Relaxed crystal structures

Gd2Ni2O5 (P4/mmm), relaxed in r2SCAN+U:
{"group": "P4/mmm", "cell": {"a": 3.879, "c": 6.903}, "sites": [["Gd", "1a", 0, 0, 0], ["Gd", "1b", 0, 0, 0.5], ["Ni", "2h", 0.5, 0.5, 0.2757], ["O", "1c", 0.5, 0.5, 0], ["O", "4i", 0, 0.5, 0.2858]]}

Gd2Ni2O5 (Ima2), relaxed in r2SCAN+U:
{"group": "Ima2", "cell": {"a": 15.11, "b": 5.6, "c": 5.296}, "sites": [["Gd", "8c", 0.1091, 0.0166, 0.49], ["Ni", "4a", 0, 0, 0.0042], ["Ni", "4b", 0.25, 0.9479, 0.9603], ["O", "8c", 0.9767, 0.2585, 0.2464], ["O", "8c", 0.1372, 0.087, 0.042], ["O", "4b", 0.25, 0.8927, 0.5803]]}

Gd2Ni2O5 (Cc), relaxed in r2SCAN+U:
{"group": "Ia", "cell": {"a": 15.133, "b": 5.363, "c": 5.723, "beta": 87.44}, "sites": [["Gd", "4a", 0.109, 0.0007, 0.53], ["Gd", "4a", 0.8856, 1.0037, 0.3994], ["Ni", "4a", -0.0021, -0.0011, -0.0347], ["Ni", "4a", 0.2517, 0.9669, 0.9137], ["O", "4a", 0.9715, 0.3101, 0.1625], ["O", "4a", 0.0251, 0.8086, 0.2664], ["O", "4a", 0.133, 0.101, -0.0836], ["O", "4a", 0.862, 0.8986, 0.0139], ["O", "4a", 0.2531, 0.8642, 0.5734]]}
